Relaxed structures from a DFT study of the Σ41 (540)[001] symmetric tilt grain boundary in bcc W

They can include metastable forms and reference structures, such as a clean host or a free molecule. Learned potentials proposed many of the starting structures, and made any amorphous part.

One form of the boundary (W128), relaxed in r2SCAN:
128
Lattice="3.169 0 0 0 20.2914 0 0 0 31.9833" pbc="T T T"
W 0.372 15.828 0.146
W 2.004 18.069 0.423
W 0.438 0 0.676
W 2.004 2.222 0.929
W 0.372 4.464 1.206
W 1.898 6.699 1.492
W 0.277 8.907 1.711
W 1.85 11.117 1.893
W 0.287 13.345 2.089
W 1.926 15.596 2.337
W 0.408 17.83 2.66
W 2.039 20.034 2.913
W 0.458 1.967 3.14
W 1.995 4.225 3.394
W 0.317 6.464 3.75
W 1.84 8.653 3.989
W 0.22 10.852 4.145
W 1.813 13.089 4.285
W 0.298 15.361 4.5
W 2.026 17.607 4.921
W 0.517 19.788 5.182
W 2.133 1.705 5.34
W 0.494 3.979 5.528
W 1.861 6.245 6.07
W 0.172 8.417 6.316
W 1.718 10.643 6.405
W 0.129 12.867 6.474
W 1.782 15.119 6.588
W 0.571 17.421 7.302
W 2.258 19.599 7.503
W 0.698 1.531 7.558
W 2.236 3.781 7.616
W 0 6.13 8.672
W 1.584 8.337 8.672
W 0 10.558 8.672
W 1.584 12.784 8.672
W 0 15.034 8.672
W 0.933 3.781 9.727
W 2.471 1.531 9.786
W 0.911 19.599 9.841
W 2.598 17.421 10.042
W 1.387 15.119 10.755
W 1.451 10.643 10.938
W 3.04 12.867 10.87
W 2.997 8.417 11.028
W 1.308 6.245 11.273
W 2.675 3.979 11.815
W 1.036 1.705 12.003
W 2.652 19.788 12.161
W 1.143 17.607 12.423
W 2.871 15.361 12.844
W 1.356 13.089 13.059
W 2.949 10.852 13.198
W 1.329 8.653 13.355
W 2.852 6.464 13.593
W 1.174 4.225 13.95
W 2.711 1.967 14.204
W 1.13 20.034 14.43
W 2.761 17.83 14.684
W 1.243 15.596 15.007
W 2.882 13.345 15.254
W 1.319 11.117 15.451
W 2.892 8.907 15.633
W 1.271 6.699 15.852
W 2.797 4.464 16.138
W 1.165 2.222 16.415
W 2.731 0 16.668
W 1.165 18.069 16.921
W 2.797 15.828 17.198
W 1.271 13.592 17.483
W 2.892 11.384 17.702
W 1.319 9.174 17.885
W 2.882 6.946 18.081
W 1.243 4.696 18.328
W 2.761 2.462 18.651
W 1.13 0.258 18.905
W 2.711 18.324 19.132
W 1.174 16.066 19.385
W 2.852 13.827 19.742
W 1.329 11.639 19.981
W 2.949 9.439 20.137
W 1.356 7.203 20.276
W 2.871 4.931 20.491
W 1.143 2.685 20.912
W 2.652 0.504 21.174
W 1.036 18.586 21.332
W 2.675 16.313 21.52
W 1.308 14.047 22.062
W 2.997 11.874 22.308
W 1.451 9.648 22.397
W 3.04 7.424 22.466
W 1.387 5.173 22.58
W 2.598 2.87 23.293
W 0.911 0.693 23.495
W 2.471 18.76 23.55
W 0.933 16.51 23.608
W 0 5.257 24.663
W 1.584 7.508 24.663
W 0 9.734 24.663
W 1.584 11.955 24.663
W 0 14.162 24.663
W 2.236 16.51 25.719
W 2.258 0.693 25.832
W 0.698 18.76 25.777
W 0.571 2.87 26.034
W 1.782 5.173 26.747
W 0.129 7.424 26.861
W 1.718 9.648 26.93
W 0.172 11.874 27.019
W 1.861 14.047 27.265
W 0.494 16.313 27.807
W 2.133 18.586 27.995
W 0.517 0.504 28.153
W 2.026 2.685 28.414
W 0.298 4.931 28.835
W 1.813 7.203 29.051
W 0.22 9.439 29.19
W 1.84 11.639 29.346
W 0.317 13.827 29.585
W 1.995 16.066 29.941
W 0.458 18.324 30.195
W 2.039 0.258 30.422
W 0.408 2.462 30.676
W 1.926 4.696 30.999
W 0.287 6.946 31.246
W 1.85 9.174 31.442
W 0.277 11.384 31.624
W 1.898 13.592 31.844

One form of the boundary (W130), relaxed in r2SCAN:
130
Lattice="3.169 0 0 0 20.2914 0 0 0 32.4883" pbc="T T T"
W 2.781 18.943 0.146
W 1.233 0.855 0.399
W 2.819 3.084 0.632
W 1.189 5.348 0.874
W 2.693 7.579 1.221
W 1.054 9.762 1.46
W 2.607 11.957 1.625
W 1.03 14.193 1.772
W 2.68 16.472 1.987
W 1.231 18.718 2.406
W 2.887 0.608 2.67
W 1.331 2.821 2.825
W 2.864 5.096 3.012
W 1.069 7.357 3.545
W 2.553 9.524 3.795
W 0.93 11.749 3.887
W 2.51 13.973 3.958
W 0.992 16.226 4.073
W 2.945 18.531 4.789
W 1.464 0.42 4.986
W 3.073 2.645 5.043
W 1.439 4.894 5.099
W 2.377 7.238 6.156
W 0.792 9.444 6.156
W 2.377 11.663 6.156
W 0.792 13.889 6.156
W 2.377 16.139 6.156
W 0.145 4.894 7.212
W 0.121 0.42 7.325
W 1.681 2.645 7.268
W 1.809 18.531 7.522
W 0.593 16.226 8.238
W 0.654 11.749 8.424
W 2.244 13.973 8.353
W 2.201 9.524 8.516
W 0.516 7.357 8.766
W 1.89 5.096 9.299
W 0.253 2.821 9.486
W 1.866 0.608 9.641
W 0.353 18.718 9.905
W 2.074 16.472 10.324
W 0.554 14.193 10.539
W 2.147 11.957 10.686
W 0.531 9.762 10.851
W 2.061 7.579 11.091
W 0.395 5.348 11.437
W 1.934 3.084 11.68
W 0.352 0.855 11.912
W 1.972 18.943 12.165
W 0.441 16.71 12.484
W 2.071 14.45 12.726
W 0.509 12.216 12.943
W 2.088 10.015 13.139
W 0.482 7.82 13.362
W 2.025 5.594 13.627
W 0.405 3.34 13.881
W 1.963 1.106 14.146
W 0.379 19.185 14.409
W 1.989 16.952 14.674
W 0.44 14.697 14.929
W 2.066 12.471 15.194
W 0.504 10.277 15.416
W 2.093 8.076 15.612
W 0.487 5.841 15.829
W 2.026 3.582 16.072
W 0.388 1.349 16.39
W 1.936 19.436 16.643
W 0.35 17.208 16.876
W 1.98 14.943 17.118
W 0.476 12.712 17.465
W 2.115 10.53 17.704
W 0.562 8.335 17.869
W 2.138 6.098 18.016
W 0.489 3.82 18.231
W 1.938 1.573 18.65
W 0.282 19.684 18.914
W 1.838 17.471 19.069
W 0.305 15.195 19.256
W 2.1 12.934 19.789
W 0.616 10.767 20.039
W 2.239 8.543 20.131
W 0.659 6.318 20.203
W 2.177 4.065 20.318
W 0.224 1.76 21.033
W 1.705 19.872 21.23
W 1.729 15.397 21.343
W 0.096 17.647 21.287
W 0.792 4.152 22.4
W 2.377 6.403 22.4
W 0.792 8.628 22.4
W 2.377 10.847 22.4
W 0.792 13.054 22.4
W 3.024 15.397 23.457
W 1.488 17.647 23.512
W 3.048 19.872 23.569
W 1.36 1.76 23.766
W 2.576 4.065 24.482
W 0.925 6.318 24.597
W 2.515 8.543 24.668
W 0.968 10.767 24.76
W 2.653 12.934 25.01
W 1.279 15.195 25.544
W 2.916 17.471 25.73
W 1.303 19.684 25.885
W 2.816 1.573 26.149
W 1.095 3.82 26.568
W 2.615 6.098 26.783
W 1.022 8.335 26.931
W 2.638 10.53 27.095
W 1.108 12.712 27.335
W 2.774 14.943 27.682
W 1.235 17.208 27.924
W 2.817 19.436 28.156
W 1.197 1.349 28.409
W 2.728 3.582 28.728
W 1.098 5.841 28.97
W 2.66 8.076 29.187
W 1.081 10.277 29.383
W 2.687 12.471 29.606
W 1.144 14.697 29.871
W 2.764 16.952 30.125
W 1.206 19.185 30.39
W 2.79 1.106 30.653
W 1.18 3.34 30.918
W 2.729 5.594 31.173
W 1.103 7.82 31.438
W 2.665 10.015 31.66
W 1.076 12.216 31.857
W 2.682 14.45 32.074
W 1.143 16.71 32.316

One form of the boundary (W128), relaxed in r2SCAN:
128
Lattice="3.169 0 0 0 20.2914 0 0 0 31.9904" pbc="T T T"
W 2.088 16.837 0.257
W 0.459 19.079 0.581
W 2.034 1.023 0.895
W 0.482 3.271 1.21
W 2.123 5.501 1.541
W 0.585 7.701 1.764
W 2.192 9.901 1.913
W 0.611 12.113 2.034
W 2.166 14.349 2.193
W 0.522 16.607 2.434
W 2.029 18.85 2.803
W 0.404 0.768 3.094
W 2.009 3.02 3.389
W 0.541 5.266 3.82
W 2.195 7.445 4.075
W 0.651 9.649 4.2
W 2.246 11.872 4.278
W 0.642 14.103 4.372
W 2.148 16.377 4.555
W 0.371 18.636 5.076
W 1.867 0.513 5.33
W 0.294 2.75 5.505
W 2.19 5.044 6.207
W 0.703 7.241 6.437
W 2.317 9.484 6.488
W 0.735 11.714 6.519
W 2.314 13.933 6.551
W 0.664 16.173 6.621
W 0.036 0.404 7.618
W 1.621 2.644 7.635
W 1.663 18.518 7.56
W 0.83 13.914 8.736
W 2.461 16.156 8.693
W 2.444 7.226 8.815
W 0.834 9.466 8.777
W 2.415 11.699 8.756
W 0.95 5.016 9.017
W 2.915 2.706 9.773
W 1.349 0.466 9.916
W 2.83 18.593 10.154
W 0.999 16.316 10.758
W 2.506 14.053 10.917
W 0.909 11.828 10.997
W 2.506 9.606 11.066
W 0.967 7.397 11.182
W 2.628 5.22 11.435
W 1.181 2.967 11.886
W 2.784 0.715 12.165
W 1.151 18.801 12.455
W 2.639 16.556 12.856
W 0.99 14.291 13.093
W 2.549 12.057 13.241
W 0.972 9.844 13.356
W 2.584 7.647 13.502
W 1.052 5.449 13.725
W 2.697 3.22 14.061
W 1.141 0.972 14.369
W 2.709 19.031 14.681
W 1.075 16.788 15.021
W 2.609 14.543 15.293
W 0.995 12.324 15.492
W 2.572 10.116 15.633
W 0.999 7.909 15.776
W 2.616 5.694 15.977
W 1.081 3.454 16.252
W 2.71 1.213 16.576
W 1.135 19.269 16.89
W 2.687 17.02 17.205
W 1.046 14.79 17.537
W 2.584 12.59 17.759
W 0.977 10.39 17.908
W 2.558 8.178 18.03
W 1.003 5.942 18.188
W 2.647 3.685 18.429
W 1.14 1.442 18.798
W 2.765 19.523 19.089
W 1.16 17.272 19.384
W 2.628 15.025 19.816
W 0.974 12.846 20.07
W 2.518 10.643 20.195
W 0.923 8.419 20.273
W 2.527 6.188 20.367
W 1.021 3.915 20.55
W 2.798 1.656 21.071
W 1.302 19.778 21.325
W 2.875 17.541 21.5
W 0.979 15.248 22.202
W 2.466 13.051 22.432
W 0.855 6.358 22.546
W 2.434 8.578 22.514
W 0.852 10.808 22.484
W 2.505 4.119 22.616
W 1.506 1.773 23.556
W 1.548 17.648 23.631
W 3.133 19.888 23.614
W 0.708 4.135 24.689
W 2.339 6.377 24.731
W 0.754 8.593 24.751
W 2.335 10.826 24.772
W 0.725 13.065 24.81
W 2.219 15.275 25.012
W 0.254 17.586 25.768
W 1.82 19.825 25.911
W 0.339 1.698 26.149
W 2.17 3.976 26.753
W 0.663 6.238 26.912
W 2.26 8.464 26.992
W 0.663 10.685 27.061
W 2.202 12.894 27.178
W 0.541 15.072 27.43
W 1.988 17.325 27.881
W 0.385 19.577 28.16
W 2.018 1.49 28.45
W 0.53 3.736 28.851
W 2.179 6 29.089
W 0.62 8.235 29.236
W 2.197 10.447 29.351
W 0.585 12.644 29.497
W 2.117 14.842 29.72
W 0.472 17.071 30.056
W 2.028 19.32 30.364
W 0.46 1.261 30.676
W 2.094 3.504 31.016
W 0.56 5.748 31.289
W 2.174 7.968 31.487
W 0.597 10.175 31.628
W 2.17 12.383 31.771
W 0.553 14.597 31.972

One form of the boundary (W128), relaxed in r2SCAN:
128
Lattice="3.169 0 0 0 20.2914 0 0 0 32.0109" pbc="T T T"
W 1.426 5.579 0.138
W 2.975 7.82 0.44
W 1.372 10.083 0.821
W 2.972 12.347 1.212
W 1.43 14.587 1.585
W 3.048 16.782 1.83
W 1.48 18.977 1.981
W 3.066 0.892 2.071
W 1.471 3.107 2.181
W 3.028 5.339 2.349
W 1.394 7.596 2.607
W 2.933 9.85 2.996
W 1.35 12.104 3.376
W 3.016 14.342 3.858
W 1.475 16.511 4.154
W 1.508 0.646 4.348
W 3.088 18.714 4.282
W 3.087 2.867 4.413
W 1.473 5.104 4.524
W 2.988 7.377 4.727
W 1.269 9.628 5.212
W 2.816 11.818 5.503
W 1.486 14.068 6.247
W 3.123 16.279 6.532
W 3.137 0.479 6.615
W 1.542 2.704 6.641
W 1.55 18.53 6.585
W 3.111 4.923 6.681
W 1.452 7.178 6.781
W 2.592 9.528 7.58
W 0.886 11.738 7.704
W 1.59 4.871 8.85
W 0.015 7.108 8.822
W 1.598 0.445 8.875
W 0.01 2.668 8.863
W 1.629 16.237 8.922
W 0.028 18.493 8.888
W 0.102 14 9.167
W 2.057 11.693 9.929
W 0.398 9.524 10.186
W 1.715 7.241 10.865
W 0.067 4.985 11.018
W 0.061 0.553 11.139
W 1.642 2.769 11.092
W 1.662 18.622 11.194
W 0.119 16.41 11.305
W 1.763 14.227 11.588
W 0.28 11.995 12.078
W 1.851 9.747 12.46
W 0.171 7.485 12.928
W 1.698 5.211 13.18
W 0.094 2.98 13.324
W 1.679 0.77 13.417
W 0.105 18.855 13.502
W 1.718 16.662 13.646
W 0.173 14.472 13.887
W 1.802 12.241 14.262
W 0.217 9.988 14.642
W 1.765 7.716 15.059
W 0.139 5.461 15.36
W 1.7 3.241 15.569
W 0.11 1.036 15.697
W 1.699 19.125 15.798
W 0.13 16.922 15.931
W 1.743 14.712 16.144
W 0.194 12.472 16.446
W 1.797 10.209 16.827
W 0.197 7.944 17.217
W 1.739 5.705 17.59
W 0.121 3.509 17.835
W 1.689 1.314 17.986
W 0.103 19.399 18.077
W 1.698 17.185 18.187
W 0.141 14.953 18.354
W 1.775 12.695 18.613
W 0.236 10.441 19.002
W 1.819 8.187 19.382
W 0.153 5.95 19.864
W 1.694 3.78 20.159
W 0.081 1.577 20.288
W 0.082 17.424 20.419
W 1.661 19.645 20.353
W 1.696 15.188 20.529
W 0.181 12.914 20.732
W 1.9 10.663 21.218
W 0.353 8.473 21.508
W 1.683 6.223 22.252
W 0.046 4.013 22.537
W 1.619 1.761 22.591
W 1.627 17.587 22.647
W 0.032 19.812 22.62
W 0.058 15.369 22.687
W 1.717 13.114 22.787
W 0.577 10.764 23.585
W 2.283 8.554 23.709
W 3.154 13.183 24.828
W 3.141 1.799 24.894
W 1.54 4.055 24.928
W 1.579 15.42 24.855
W 3.159 17.623 24.868
W 1.571 19.846 24.88
W 3.067 6.292 25.173
W 1.112 8.599 25.935
W 2.771 10.767 26.192
W 1.454 13.05 26.87
W 3.102 15.306 27.024
W 1.527 17.523 27.097
W 3.108 19.738 27.144
W 1.507 1.669 27.2
W 3.05 3.881 27.311
W 1.406 6.065 27.594
W 2.889 8.296 28.083
W 1.318 10.545 28.465
W 2.998 12.806 28.933
W 1.47 15.08 29.185
W 3.075 17.312 29.33
W 1.49 19.522 29.423
W 3.064 1.437 29.508
W 1.451 3.629 29.652
W 2.996 5.82 29.892
W 1.367 8.051 30.267
W 2.952 10.304 30.648
W 1.404 12.575 31.065
W 3.03 14.831 31.366
W 1.469 17.051 31.575
W 3.059 19.256 31.703
W 1.47 1.166 31.803
W 3.039 3.37 31.936

The cleaved cell (W128), relaxed in r2SCAN with forces of up to 0.14 eV/Å left:
128
Lattice="3.169 0 0 0 20.2914 0 0 0 44.9833" pbc="T T F"
W 2.837 14.711 6.864
W 1.254 12.651 7.042
W 2.841 10.422 7.286
W 1.259 8.19 7.522
W 2.84 5.968 7.745
W 1.251 3.74 8.001
W 2.83 1.512 8.235
W 1.243 19.578 8.478
W 2.827 17.359 8.693
W 1.248 15.129 8.893
W 2.84 12.866 9.212
W 1.261 10.652 9.43
W 2.847 8.424 9.665
W 1.26 6.203 9.896
W 2.837 3.972 10.142
W 1.242 1.74 10.382
W 2.82 19.806 10.629
W 1.237 17.572 10.87
W 2.83 15.343 11.148
W 1.255 13.129 11.419
W 2.849 10.901 11.668
W 1.27 8.679 11.895
W 2.851 6.45 12.129
W 1.254 4.216 12.367
W 2.823 1.987 12.62
W 1.228 20.053 12.863
W 2.811 17.83 13.105
W 1.236 15.607 13.377
W 2.843 13.381 13.647
W 1.276 11.166 13.895
W 2.869 8.942 14.122
W 1.282 6.706 14.343
W 2.845 4.463 14.583
W 1.23 2.236 14.845
W 2.79 0.017 15.095
W 1.204 18.082 15.337
W 2.805 15.847 15.596
W 1.26 13.627 15.894
W 2.879 11.426 16.14
W 1.314 9.208 16.346
W 2.894 6.963 16.547
W 1.275 4.706 16.778
W 2.8 2.476 17.087
W 1.17 0.273 17.331
W 2.742 18.342 17.55
W 1.189 16.09 17.796
W 2.855 13.861 18.163
W 1.331 11.675 18.414
W 2.955 9.472 18.582
W 1.367 7.226 18.728
W 2.895 4.946 18.936
W 1.173 2.7 19.348
W 2.681 0.52 19.604
W 1.06 18.606 19.754
W 2.688 16.342 19.935
W 1.32 14.076 20.494
W 3.008 11.907 20.744
W 1.462 9.678 20.838
W 3.055 7.45 20.91
W 1.404 5.192 21.021
W 2.62 2.884 21.73
W 0.929 0.709 21.923
W 0.943 16.53 22.029
W 2.485 18.777 21.978
W 0.013 5.277 23.103
W 1.601 7.53 23.104
W 0.018 9.759 23.104
W 1.608 11.979 23.107
W 0.034 14.18 23.124
W 2.241 16.528 24.149
W 0.703 18.775 24.208
W 2.263 0.707 24.268
W 0.575 2.882 24.466
W 1.791 5.188 25.185
W 0.143 7.444 25.296
W 1.739 9.669 25.369
W 0.196 11.894 25.464
W 1.883 14.065 25.708
W 0.503 16.328 26.242
W 2.131 18.598 26.429
W 0.513 0.516 26.588
W 2.02 2.697 26.85
W 0.3 4.943 27.271
W 1.831 7.218 27.482
W 0.244 9.459 27.626
W 1.866 11.66 27.786
W 0.343 13.847 28.03
W 2.006 16.075 28.381
W 0.454 18.331 28.628
W 2.025 0.267 28.856
W 0.394 2.473 29.113
W 1.921 4.703 29.434
W 0.303 6.957 29.668
W 1.883 9.196 29.867
W 0.318 11.411 30.063
W 1.939 13.61 30.296
W 0.391 15.83 30.581
W 1.992 18.067 30.836
W 0.405 0.008 31.085
W 1.967 2.23 31.351
W 0.349 4.465 31.629
W 1.914 6.7 31.887
W 0.327 8.93 32.096
W 1.921 11.151 32.312
W 0.354 13.365 32.545
W 1.959 15.585 32.799
W 0.385 17.811 33.057
W 1.968 20.035 33.305
W 0.372 1.979 33.566
W 1.943 4.201 33.847
W 0.344 6.438 34.114
W 1.924 8.676 34.335
W 0.345 10.899 34.555
W 1.941 13.122 34.786
W 0.369 15.342 35.038
W 1.96 17.557 35.287
W 0.377 19.786 35.536
W 1.955 1.713 35.768
W 0.359 3.985 36.096
W 1.935 6.225 36.289
W 0.347 8.453 36.482
W 1.934 10.673 36.715
W 0.357 12.887 36.935
W 1.948 15.103 37.198
W 0.37 17.318 37.428
W 1.954 19.55 37.678
W 0.367 1.491 37.929
W 1.948 3.555 38.12
